Relaxed structures from a DFT study of the etch step (*N)3SiF + HF(g) + H2O(g) → (*N)2SiF2 + *NH + H2O(g) (HF breaking the Si-N back bond, with H2O as the proton's relay) on amorphous Si3N4 with 4.3 NH2 and 4.3 NH per nm²

They can include metastable forms and reference structures, such as a clean host or a free molecule. Learned potentials proposed many of the starting structures, and made any amorphous part.

A slab (FH26N45Si31), relaxed in r2SCAN+rVV10 with the first 39 atoms held:
103
Lattice="10.7284 0 0 0.5929 10.8538 0 0 0 25" pbc="T T F"
H 2.188 4.547 6
H 5.754 2.33 6.18
H 10.494 4.261 6.169
H 3.997 7.335 6.398
H 6.981 8.052 6.418
H 3.483 2.948 6.589
H 6.258 10.457 6.727
H 5.228 4.859 6.786
Si 1.007 4.577 6.898
H 1.956 8.568 7.009
H 10.335 1.802 7.179
N 3.734 6.919 7.282
Si 5.192 1.868 7.478
N 3.711 2.662 7.536
N 8.811 6.255 7.483
H 2.967 10.382 7.474
N 5.474 0.144 7.553
H 8.732 0.884 7.606
H 11.187 8.916 7.608
N 0.959 6.191 7.706
Si 7.428 7.49 7.714
N 8.138 0.096 7.828
Si 4.791 5.75 7.882
Si 2.231 7.385 7.867
N 10.335 8.554 8.019
N 1.193 3.546 8.275
Si 10.277 6.88 8.401
N 3.258 10.443 8.433
Si 10.619 2.415 8.501
N 6.178 6.616 8.522
Si 6.697 0.455 8.707
N 6.376 2.136 8.839
Si 2.889 3.427 8.774
Si 9.291 9.658 8.783
Si 8.696 4.95 8.914
N 7.897 8.588 8.904
N 9.094 3.269 8.985
N 3.942 4.813 9.137
N 2.371 7.853 9.543
Si 2.264 0.796 9.615
N 0.54 1.131 9.553
Si 3.485 9.261 9.63
Si 7.499 3.029 9.839
N 9.796 5.969 9.784
N 7.274 4.74 9.892
N 3.074 2.264 10.003
N 4.979 8.628 10.001
Si 6.639 8.917 10.039
Si 6.423 6.199 10.216
N 7.102 10.531 10.345
N 9.645 10.515 10.314
Si 3.92 5.095 10.825
N 3.427 10.561 10.809
Si 10.53 0.256 10.888
Si 1.963 7.065 11.104
N 7.034 7.59 11.099
N 5.011 6.285 11.247
N 2.296 5.341 11.277
Si 10.03 5.742 11.44
N 7.798 2.459 11.46
Si 8.425 10.333 11.511
Si 3.658 2.453 11.627
N 4.637 3.795 11.603
Si 4.702 7.945 11.616
N 0.964 9.669 11.604
N 10.52 4.11 11.789
N 11.108 7.044 11.763
N 3.035 7.991 12.145
N 4.744 1.273 12.249
N 10.499 1.35 12.253
Si 9.449 2.766 12.275
Si 4.379 10.71 12.266
Si 1.436 4.253 12.384
Si 10.635 8.569 12.423
N 8.958 8.857 12.373
Si 6.462 1.776 12.546
H 5.111 4.011 12.476
N 8.72 6.016 12.505
Si 7.917 7.505 12.543
N 2.223 2.706 12.591
N 5.258 9.28 12.591
Si 2.14 9.362 12.839
N 7.391 0.386 12.897
Si 1.281 1.386 13.198
H 8.583 5.328 13.236
N 2.932 10.835 13.314
H 5.757 9.119 13.459
H 7.894 10.685 13.735
N 6.234 2.899 13.819
N 9.102 3.183 13.927
N 0.857 8.809 13.87
N 1.339 4.878 13.993
N 7.035 7.627 14.035
H 1.167 5.871 14.083
H 7.055 3.358 14.195
H 9.917 3.639 14.337
H 6.428 6.851 14.269
H 8.882 2.385 14.513
H 5.524 2.702 14.507
H 2.072 4.593 14.626
F 0.83 1.732 14.689
H 0.945 8.181 14.654
H 7.613 7.834 14.839

A slab (F2H29N45OSi31), relaxed in r2SCAN+rVV10 with the first 39 atoms held:
108
Lattice="10.7284 0 0 0.5929 10.8538 0 0 0 25" pbc="T T F"
H 2.188 4.547 6
H 5.754 2.33 6.18
H 10.494 4.261 6.169
H 3.997 7.335 6.398
H 6.981 8.052 6.418
H 3.483 2.948 6.589
H 6.258 10.457 6.727
H 5.228 4.859 6.786
Si 1.007 4.577 6.898
H 1.956 8.568 7.009
H 10.335 1.802 7.179
N 3.734 6.919 7.282
Si 5.192 1.868 7.478
N 3.711 2.662 7.536
N 8.811 6.255 7.483
H 2.967 10.382 7.474
N 5.474 0.144 7.553
H 8.732 0.884 7.606
H 11.187 8.916 7.608
N 0.959 6.191 7.706
Si 7.428 7.49 7.714
N 8.138 0.096 7.828
Si 4.791 5.75 7.882
Si 2.231 7.385 7.867
N 10.335 8.554 8.019
N 1.193 3.546 8.275
Si 10.277 6.88 8.401
N 3.258 10.443 8.433
Si 10.619 2.415 8.501
N 6.178 6.616 8.522
Si 6.697 0.455 8.707
N 6.376 2.136 8.839
Si 2.889 3.427 8.774
Si 9.291 9.658 8.783
Si 8.696 4.95 8.914
N 7.897 8.588 8.904
N 9.094 3.269 8.985
N 3.942 4.813 9.137
N 2.371 7.853 9.543
Si 2.264 0.794 9.616
N 0.542 1.133 9.553
Si 3.49 9.259 9.63
Si 7.497 3.031 9.84
N 9.795 5.97 9.784
N 7.274 4.742 9.888
N 3.073 2.262 10.002
N 4.983 8.631 10.007
Si 6.643 8.918 10.043
Si 6.428 6.203 10.219
N 7.102 10.533 10.343
N 9.642 10.523 10.312
Si 3.926 5.089 10.826
N 3.423 10.557 10.813
Si 10.522 0.266 10.881
Si 1.972 7.052 11.1
N 7.029 7.595 11.112
N 5.012 6.281 11.243
N 2.301 5.332 11.285
Si 10.019 5.742 11.439
N 7.797 2.47 11.461
Si 8.422 10.338 11.515
Si 3.664 2.451 11.623
N 4.645 3.79 11.6
Si 4.723 7.94 11.624
N 0.957 9.681 11.608
N 10.513 4.113 11.794
N 0.386 7.036 11.76
N 3.04 7.984 12.138
N 4.743 1.271 12.247
N 10.497 1.355 12.253
Si 9.436 2.771 12.277
Si 4.384 10.71 12.267
Si 1.428 4.249 12.386
Si 10.633 8.561 12.392
N 8.966 8.859 12.356
Si 6.465 1.771 12.55
H 5.117 4 12.476
N 8.703 6.011 12.498
N 2.228 2.707 12.591
Si 7.916 7.513 12.57
N 5.254 9.28 12.602
Si 2.155 9.358 12.806
N 7.383 0.381 12.893
Si 1.285 1.389 13.18
H 8.617 5.348 13.261
N 2.923 10.833 13.31
H 5.718 9.116 13.488
N 6.223 2.901 13.815
H 7.939 10.731 13.775
N 9.093 3.182 13.929
N 0.875 8.768 13.869
N 1.297 4.829 14.007
H 0.931 5.761 14.139
N 7.094 7.641 14.066
H 7.033 3.387 14.179
H 9.918 3.59 14.364
H 8.784 2.408 14.507
H 5.549 2.666 14.528
H 6.703 6.826 14.512
H 1.052 7.989 14.492
H 2.083 4.673 14.622
F 0.818 1.704 14.686
H 7.449 8.306 14.745
H 10.913 9.86 15.002
F 8.087 10.043 15.532
H 10.24 0.447 15.598
H 9.072 10.233 15.625
O 10.466 10.416 15.709

A slab (F2H29N45OSi31), relaxed in r2SCAN+rVV10 with the first 39 atoms held:
108
Lattice="10.7284 0 0 0.5929 10.8538 0 0 0 25" pbc="T T F"
H 2.188 4.547 6
H 5.754 2.33 6.18
H 10.494 4.261 6.169
H 3.997 7.335 6.398
H 6.981 8.052 6.418
H 3.483 2.948 6.589
H 6.258 10.457 6.727
H 5.228 4.859 6.786
Si 1.007 4.577 6.898
H 1.956 8.568 7.009
H 10.335 1.802 7.179
N 3.734 6.919 7.282
Si 5.192 1.868 7.478
N 3.711 2.662 7.536
N 8.811 6.255 7.483
H 2.967 10.382 7.474
N 5.474 0.144 7.553
H 8.732 0.884 7.606
H 11.187 8.916 7.608
N 0.959 6.191 7.706
Si 7.428 7.49 7.714
N 8.138 0.096 7.828
Si 4.791 5.75 7.882
Si 2.231 7.385 7.867
N 10.335 8.554 8.019
N 1.193 3.546 8.275
Si 10.277 6.88 8.401
N 3.258 10.443 8.433
Si 10.619 2.415 8.501
N 6.178 6.616 8.522
Si 6.697 0.455 8.707
N 6.376 2.136 8.839
Si 2.889 3.427 8.774
Si 9.291 9.658 8.783
Si 8.696 4.95 8.914
N 7.897 8.588 8.904
N 9.094 3.269 8.985
N 3.942 4.813 9.137
N 2.371 7.853 9.543
Si 2.261 0.795 9.616
N 0.538 1.137 9.564
Si 3.486 9.26 9.634
Si 7.501 3.029 9.841
N 9.797 5.969 9.782
N 7.273 4.738 9.887
N 3.077 2.26 9.997
N 4.979 8.636 10.023
Si 6.641 8.908 10.041
Si 6.426 6.199 10.218
N 7.095 10.527 10.34
N 9.637 10.525 10.319
Si 3.924 5.094 10.825
N 3.415 10.559 10.814
Si 10.519 0.267 10.895
Si 1.968 7.058 11.104
N 7.043 7.584 11.094
N 5.01 6.285 11.243
N 2.299 5.338 11.278
Si 10.022 5.737 11.437
N 7.804 2.463 11.465
Si 8.409 10.334 11.508
Si 3.663 2.452 11.618
N 4.643 3.792 11.597
Si 4.714 7.941 11.635
N 0.946 9.676 11.616
N 10.522 4.108 11.784
N 11.109 7.037 11.764
N 4.742 1.271 12.244
N 3.032 7.988 12.151
N 10.486 1.347 12.279
Si 9.444 2.781 12.288
Si 4.376 10.71 12.267
Si 1.437 4.25 12.381
Si 10.617 8.556 12.402
N 8.942 8.857 12.369
Si 6.46 1.786 12.542
H 5.106 4.006 12.479
N 8.702 5.998 12.488
N 2.226 2.704 12.574
Si 7.899 7.491 12.566
N 5.268 9.285 12.608
Si 2.138 9.36 12.827
N 7.379 0.388 12.904
Si 1.291 1.397 13.204
H 8.633 5.346 13.262
N 2.924 10.83 13.316
H 5.574 9.099 13.555
H 7.689 10.64 13.674
N 6.229 2.916 13.807
N 9.111 3.222 13.934
N 0.846 8.792 13.879
N 1.329 4.853 13.994
N 7.031 7.53 14.038
H 1.099 5.829 14.113
H 9.114 0.308 14.227
H 7.048 3.394 14.162
H 9.937 3.666 14.334
H 5.563 2.683 14.529
H 6.75 6.659 14.462
H 8.842 2.478 14.566
H 2.055 4.58 14.639
H 0.986 8.066 14.57
F 0.865 1.766 14.69
H 7.274 8.225 14.737
H 10.593 10.047 14.795
O 9.922 10.724 15.069
H 8.67 10.177 15.431
F 7.717 9.875 15.562

A slab (F2H29N45OSi31), relaxed in r2SCAN+rVV10 with the first 39 atoms held:
108
Lattice="10.7284 0 0 0.5929 10.8538 0 0 0 25" pbc="T T F"
H 2.188 4.547 6
H 5.754 2.33 6.18
H 10.494 4.261 6.169
H 3.997 7.335 6.398
H 6.981 8.052 6.418
H 3.483 2.948 6.589
H 6.258 10.457 6.727
H 5.228 4.859 6.786
Si 1.007 4.577 6.898
H 1.956 8.568 7.009
H 10.335 1.802 7.179
N 3.734 6.919 7.282
Si 5.192 1.868 7.478
N 3.711 2.662 7.536
N 8.811 6.255 7.483
H 2.967 10.382 7.474
N 5.474 0.144 7.553
H 8.732 0.884 7.606
H 11.187 8.916 7.608
N 0.959 6.191 7.706
Si 7.428 7.49 7.714
N 8.138 0.096 7.828
Si 4.791 5.75 7.882
Si 2.231 7.385 7.867
N 10.335 8.554 8.019
N 1.193 3.546 8.275
Si 10.277 6.88 8.401
N 3.258 10.443 8.433
Si 10.619 2.415 8.501
N 6.178 6.616 8.522
Si 6.697 0.455 8.707
N 6.376 2.136 8.839
Si 2.889 3.427 8.774
Si 9.291 9.658 8.783
Si 8.696 4.95 8.914
N 7.897 8.588 8.904
N 9.094 3.269 8.985
N 3.942 4.813 9.137
N 2.371 7.853 9.543
Si 2.259 0.798 9.61
N 0.538 1.13 9.551
Si 3.483 9.258 9.633
Si 7.5 3.03 9.838
N 9.796 5.969 9.784
N 7.272 4.739 9.885
N 3.072 2.263 10.002
N 4.98 8.642 10.02
Si 6.644 8.914 10.042
Si 6.428 6.2 10.218
N 7.1 10.531 10.344
N 9.639 10.518 10.316
Si 3.92 5.096 10.824
N 3.408 10.564 10.814
Si 10.524 0.254 10.882
Si 1.961 7.063 11.107
N 7.036 7.59 11.098
N 5.012 6.282 11.238
N 2.294 5.34 11.276
Si 10.018 5.747 11.442
N 7.801 2.467 11.46
Si 8.419 10.335 11.517
Si 3.659 2.455 11.623
N 4.633 3.797 11.606
Si 4.723 7.936 11.631
N 0.961 9.669 11.602
N 10.516 4.115 11.798
N 11.103 7.046 11.772
N 3.043 7.986 12.144
N 4.745 1.276 12.241
N 10.499 1.351 12.248
Si 4.398 10.709 12.235
Si 9.442 2.771 12.279
Si 1.432 4.257 12.383
Si 10.621 8.573 12.431
N 8.944 8.858 12.371
Si 6.469 1.78 12.547
H 5.107 4.01 12.481
N 8.688 5.997 12.489
N 2.222 2.704 12.589
Si 7.903 7.5 12.568
N 5.27 9.284 12.598
Si 2.139 9.347 12.822
N 7.395 0.394 12.9
Si 1.272 1.391 13.178
H 8.637 5.358 13.273
N 2.944 10.826 13.32
H 5.616 9.166 13.54
H 7.824 10.699 13.734
N 6.23 2.915 13.811
N 9.111 3.161 13.938
N 0.862 8.82 13.868
N 1.337 4.867 13.998
H 1.104 5.847 14.091
N 7.066 7.522 14.055
H 7.066 3.358 14.176
H 9.922 3.615 14.355
H 8.879 2.36 14.515
H 5.583 2.65 14.539
H 6.76 6.668 14.492
H 2.116 4.645 14.602
F 0.868 1.69 14.696
H 0.941 8.204 14.662
H 7.078 8.297 14.7
H 3.492 10.71 14.957
F 6.327 10.239 15.336
H 5.385 10.403 15.594
O 3.956 10.562 15.835
H 3.07 0.414 16.416

A slab (F2H27N45Si31), relaxed in r2SCAN+rVV10 with the first 39 atoms held:
105
Lattice="10.7284 0 0 0.5929 10.8538 0 0 0 25" pbc="T T F"
H 2.188 4.547 6
H 5.754 2.33 6.18
H 10.494 4.261 6.169
H 3.997 7.335 6.398
H 6.981 8.052 6.418
H 3.483 2.948 6.589
H 6.258 10.457 6.727
H 5.228 4.859 6.786
Si 1.007 4.577 6.898
H 1.956 8.568 7.009
H 10.335 1.802 7.179
N 3.734 6.919 7.282
Si 5.192 1.868 7.478
N 3.711 2.662 7.536
N 8.811 6.255 7.483
H 2.967 10.382 7.474
N 5.474 0.144 7.553
H 8.732 0.884 7.606
H 11.187 8.916 7.608
N 0.959 6.191 7.706
Si 7.428 7.49 7.714
N 8.138 0.096 7.828
Si 4.791 5.75 7.882
Si 2.231 7.385 7.867
N 10.335 8.554 8.019
N 1.193 3.546 8.275
Si 10.277 6.88 8.401
N 3.258 10.443 8.433
Si 10.619 2.415 8.501
N 6.178 6.616 8.522
Si 6.697 0.455 8.707
N 6.376 2.136 8.839
Si 2.889 3.427 8.774
Si 9.291 9.658 8.783
Si 8.696 4.95 8.914
N 7.897 8.588 8.904
N 9.094 3.269 8.985
N 3.942 4.813 9.137
N 2.371 7.853 9.543
Si 2.255 0.785 9.639
N 0.539 1.158 9.59
Si 3.5 9.253 9.628
Si 7.461 3.051 9.837
N 9.807 5.97 9.783
N 7.271 4.752 9.861
N 3.064 2.265 10
N 4.999 8.621 10
Si 6.662 8.907 10.054
Si 6.444 6.205 10.209
N 9.667 10.439 10.303
N 7.119 10.528 10.347
Si 3.942 5.086 10.832
N 3.444 10.548 10.827
Si 10.489 0.305 10.898
Si 2.002 7.059 11.133
N 7.115 7.559 11.076
N 5.034 6.282 11.244
N 2.328 5.321 11.343
Si 10.085 5.766 11.427
N 7.674 2.59 11.487
Si 8.443 10.304 11.512
Si 3.71 2.438 11.582
N 4.696 3.783 11.58
Si 4.714 7.93 11.608
N 0.99 9.807 11.725
N 10.546 4.12 11.785
N 0.414 7.09 11.764
N 4.797 1.257 12.161
N 10.175 1.412 12.169
N 3.062 8.023 12.152
Si 4.511 10.657 12.206
Si 9.314 2.886 12.258
Si 1.446 4.17 12.422
N 9.005 8.864 12.42
H 5.114 4.027 12.474
N 8.751 5.996 12.489
Si 7.963 7.502 12.546
Si 10.694 8.611 12.466
N 5.406 9.232 12.514
Si 6.465 1.774 12.568
N 2.33 2.656 12.638
N 7.359 0.355 12.859
Si 2.213 9.43 12.886
H 10.076 0.921 13.051
H 8.901 5.533 13.374
N 3.232 10.731 13.438
H 5.724 9.065 13.461
H 7.62 0.03 13.775
Si 2.223 1.478 13.892
N 8.966 3.115 13.939
N 0.943 8.818 13.913
N 6.137 2.71 13.982
N 7.11 7.555 14.049
N 1.318 4.732 14.051
H 8.293 3.835 14.156
H 0.879 5.634 14.184
H 5.257 2.476 14.425
H 6.672 6.718 14.405
H 9.802 3.259 14.496
H 2.16 4.69 14.61
H 1.083 8.118 14.627
F 0.834 1.516 14.655
H 6.875 2.723 14.67
H 7.505 8.101 14.799
F 3.265 1.922 15.027

A slab (F2H27N45Si31), relaxed in r2SCAN+rVV10 with the first 39 atoms held:
105
Lattice="10.7284 0 0 0.5929 10.8538 0 0 0 25" pbc="T T F"
H 2.188 4.547 6
H 5.754 2.33 6.18
H 10.494 4.261 6.169
H 3.997 7.335 6.398
H 6.981 8.052 6.418
H 3.483 2.948 6.589
H 6.258 10.457 6.727
H 5.228 4.859 6.786
Si 1.007 4.577 6.898
H 1.956 8.568 7.009
H 10.335 1.802 7.179
N 3.734 6.919 7.282
Si 5.192 1.868 7.478
N 3.711 2.662 7.536
N 8.811 6.255 7.483
H 2.967 10.382 7.474
N 5.474 0.144 7.553
H 8.732 0.884 7.606
H 11.187 8.916 7.608
N 0.959 6.191 7.706
Si 7.428 7.49 7.714
N 8.138 0.096 7.828
Si 4.791 5.75 7.882
Si 2.231 7.385 7.867
N 10.335 8.554 8.019
N 1.193 3.546 8.275
Si 10.277 6.88 8.401
N 3.258 10.443 8.433
Si 10.619 2.415 8.501
N 6.178 6.616 8.522
Si 6.697 0.455 8.707
N 6.376 2.136 8.839
Si 2.889 3.427 8.774
Si 9.291 9.658 8.783
Si 8.696 4.95 8.914
N 7.897 8.588 8.904
N 9.094 3.269 8.985
N 3.942 4.813 9.137
N 2.371 7.853 9.543
Si 2.255 0.785 9.639
N 0.539 1.158 9.59
Si 3.5 9.253 9.627
Si 7.461 3.051 9.837
N 9.807 5.97 9.783
N 7.271 4.752 9.861
N 3.064 2.266 10
N 4.999 8.621 9.999
Si 6.662 8.907 10.054
Si 6.444 6.205 10.209
N 9.667 10.439 10.303
N 7.119 10.528 10.347
Si 3.942 5.086 10.832
N 3.444 10.548 10.827
Si 10.489 0.305 10.898
Si 2.002 7.059 11.133
N 7.116 7.558 11.076
N 5.034 6.282 11.244
N 2.328 5.321 11.343
Si 10.085 5.766 11.427
N 7.674 2.59 11.488
Si 8.443 10.304 11.512
Si 3.711 2.438 11.582
N 4.696 3.783 11.58
Si 4.714 7.93 11.608
N 0.991 9.807 11.725
N 10.546 4.12 11.786
N 0.414 7.09 11.764
N 4.797 1.257 12.161
N 10.175 1.412 12.169
N 3.062 8.023 12.152
Si 4.511 10.657 12.206
Si 9.314 2.886 12.258
Si 1.446 4.17 12.422
N 9.005 8.864 12.419
H 5.115 4.027 12.474
N 8.751 5.996 12.489
Si 7.963 7.502 12.546
Si 10.694 8.611 12.466
N 5.406 9.232 12.513
Si 6.466 1.774 12.568
N 2.331 2.657 12.638
N 7.36 0.355 12.859
Si 2.213 9.43 12.886
H 10.074 0.921 13.051
H 8.9 5.532 13.374
N 3.232 10.732 13.438
H 5.728 9.064 13.46
H 7.619 0.029 13.775
Si 2.223 1.478 13.892
N 8.966 3.114 13.939
N 0.942 8.819 13.913
N 6.138 2.71 13.982
N 7.11 7.557 14.048
N 1.318 4.732 14.051
H 8.294 3.835 14.157
H 0.876 5.632 14.185
H 5.257 2.477 14.424
H 6.67 6.721 14.404
H 9.803 3.257 14.496
H 2.16 4.692 14.61
H 1.082 8.119 14.627
F 0.834 1.516 14.655
H 6.875 2.723 14.67
H 7.51 8.099 14.799
F 3.266 1.922 15.026

A slab (F2H27N45Si31), relaxed in r2SCAN+rVV10 with the first 39 atoms held:
105
Lattice="10.7284 0 0 0.5929 10.8538 0 0 0 25" pbc="T T F"
H 2.188 4.547 6
H 5.754 2.33 6.18
H 10.494 4.26 6.169
H 3.997 7.335 6.398
H 6.981 8.052 6.418
H 3.483 2.948 6.589
H 6.258 10.457 6.727
H 5.228 4.858 6.786
Si 1.007 4.578 6.898
H 1.956 8.568 7.009
H 10.335 1.802 7.178
N 3.734 6.919 7.282
Si 5.192 1.868 7.478
N 3.711 2.662 7.536
N 8.811 6.255 7.483
H 2.967 10.382 7.474
N 5.474 0.144 7.553
H 8.732 0.884 7.606
H 11.187 8.916 7.608
N 0.959 6.191 7.706
Si 7.428 7.49 7.714
N 8.138 0.096 7.828
Si 4.791 5.75 7.882
Si 2.231 7.385 7.867
N 10.335 8.554 8.019
N 1.193 3.546 8.276
Si 10.277 6.88 8.401
N 3.258 10.443 8.433
Si 10.619 2.415 8.501
N 6.178 6.616 8.522
Si 6.696 0.455 8.708
N 6.376 2.136 8.84
Si 2.89 3.427 8.774
Si 9.291 9.658 8.783
Si 8.696 4.95 8.914
N 7.897 8.588 8.904
N 9.094 3.269 8.985
N 3.942 4.813 9.137
N 2.371 7.853 9.543
Si 2.256 0.786 9.636
N 0.539 1.149 9.577
Si 3.499 9.254 9.627
Si 7.468 3.048 9.832
N 9.81 5.967 9.785
N 7.273 4.751 9.868
N 3.06 2.264 10.002
N 4.998 8.624 9.994
Si 6.662 8.91 10.053
Si 6.442 6.205 10.209
N 9.663 10.441 10.303
N 7.117 10.531 10.348
Si 3.936 5.09 10.83
N 3.445 10.551 10.827
Si 10.496 0.291 10.884
Si 1.995 7.066 11.134
N 7.102 7.565 11.08
N 5.03 6.283 11.245
N 2.323 5.326 11.347
Si 10.075 5.772 11.439
N 7.704 2.562 11.472
Si 8.443 10.327 11.516
Si 3.707 2.441 11.585
N 4.692 3.781 11.556
Si 4.716 7.935 11.603
N 0.991 9.795 11.715
N 10.539 4.124 11.798
N 0.406 7.098 11.759
N 10.197 1.398 12.149
N 4.794 1.263 12.192
N 3.062 8.026 12.151
Si 4.507 10.66 12.211
Si 9.345 2.873 12.254
Si 1.445 4.178 12.427
N 8.989 8.874 12.424
Si 6.467 1.802 12.549
H 5.127 3.994 12.451
N 8.768 6.022 12.514
Si 7.951 7.504 12.549
Si 10.683 8.615 12.468
N 5.406 9.239 12.513
N 2.331 2.668 12.647
N 7.407 0.413 12.882
Si 2.209 9.43 12.885
H 10.155 0.921 13.042
H 8.655 5.348 13.262
N 3.226 10.734 13.437
H 5.736 9.056 13.457
H 7.918 10.724 13.729
Si 2.236 1.484 13.899
N 6.175 2.855 13.867
N 9.057 3.256 13.924
N 0.934 8.828 13.912
N 7.057 7.577 14.039
N 1.291 4.743 14.053
H 0.824 5.633 14.176
H 6.916 3.412 14.263
H 6.522 6.752 14.285
H 9.927 3.564 14.355
H 8.682 2.503 14.489
H 5.425 2.643 14.508
H 2.122 4.719 14.629
H 1.067 8.136 14.635
F 0.852 1.518 14.671
H 7.606 7.855 14.841
F 3.291 1.921 15.023

A slab (F2H27N45Si31), relaxed in r2SCAN+rVV10 with the first 39 atoms held:
105
Lattice="10.7284 0 0 0.5929 10.8538 0 0 0 25" pbc="T T F"
H 2.188 4.547 6
H 5.754 2.33 6.18
H 10.494 4.261 6.169
H 3.997 7.335 6.398
H 6.981 8.052 6.418
H 3.483 2.948 6.589
H 6.258 10.457 6.727
H 5.228 4.859 6.786
Si 1.007 4.577 6.898
H 1.956 8.568 7.009
H 10.335 1.802 7.179
N 3.734 6.919 7.282
Si 5.192 1.868 7.478
N 3.711 2.662 7.536
N 8.811 6.255 7.483
H 2.967 10.382 7.474
N 5.474 0.144 7.553
H 8.732 0.884 7.606
H 11.187 8.916 7.608
N 0.959 6.191 7.706
Si 7.428 7.49 7.714
N 8.138 0.096 7.828
Si 4.791 5.75 7.882
Si 2.231 7.385 7.867
N 10.335 8.554 8.019
N 1.193 3.546 8.275
Si 10.277 6.88 8.401
N 3.258 10.443 8.433
Si 10.619 2.415 8.501
N 6.178 6.616 8.522
Si 6.697 0.455 8.707
N 6.376 2.136 8.839
Si 2.889 3.427 8.774
Si 9.291 9.658 8.783
Si 8.696 4.95 8.914
N 7.897 8.588 8.904
N 9.094 3.269 8.985
N 3.942 4.813 9.137
N 2.371 7.853 9.543
Si 2.241 0.779 9.642
N 0.525 1.157 9.615
Si 3.488 9.254 9.626
Si 7.471 3.039 9.811
N 9.802 5.956 9.779
N 7.271 4.738 9.867
N 3.05 2.254 10.006
N 4.983 8.605 9.961
Si 6.65 8.906 10.055
Si 6.447 6.192 10.202
N 7.104 10.532 10.338
N 9.658 10.499 10.347
Si 3.893 5.09 10.82
N 3.41 10.535 10.848
Si 10.477 0.354 10.975
Si 1.944 7.078 11.066
N 7.108 7.55 11.055
N 2.248 5.358 11.202
N 5.037 6.244 11.235
N 7.667 2.533 11.446
Si 10.036 5.836 11.449
Si 8.41 10.35 11.533
N 11.08 7.186 11.649
Si 4.702 7.896 11.56
Si 3.544 2.399 11.66
N 4.473 3.785 11.687
N 0.981 9.865 11.828
N 10.489 4.208 11.878
N 3.048 7.944 12.116
N 4.713 1.252 12.205
Si 4.511 10.603 12.204
N 10.24 1.528 12.277
Si 9.246 2.951 12.252
Si 1.442 4.322 12.383
N 8.954 8.911 12.444
N 5.474 9.193 12.414
Si 6.38 1.802 12.538
H 4.973 4.009 12.537
N 8.758 6.096 12.54
Si 10.652 8.638 12.483
N 2.088 2.649 12.597
Si 7.912 7.547 12.552
N 7.336 0.433 12.883
Si 2.203 9.288 12.92
H 8.562 5.373 13.221
Si 0.811 1.796 13.386
H 5.774 9.011 13.371
N 3.327 10.464 13.453
N 8.723 3.437 13.84
N 1.684 5.218 13.831
H 2.367 5.96 13.789
H 7.915 10.782 13.755
N 6.055 2.804 13.889
N 0.935 8.632 13.917
N 7.007 7.607 14.046
H 6.664 3.532 14.22
H 6.457 6.782 14.254
H 5.163 2.739 14.351
H 8.34 2.679 14.393
H 9.492 3.82 14.37
H 1.052 7.756 14.411
H 3.514 10.569 14.438
F 0.774 0.662 14.496
F 0.465 2.955 14.474
H 1.636 4.782 14.736
H 7.599 7.797 14.845
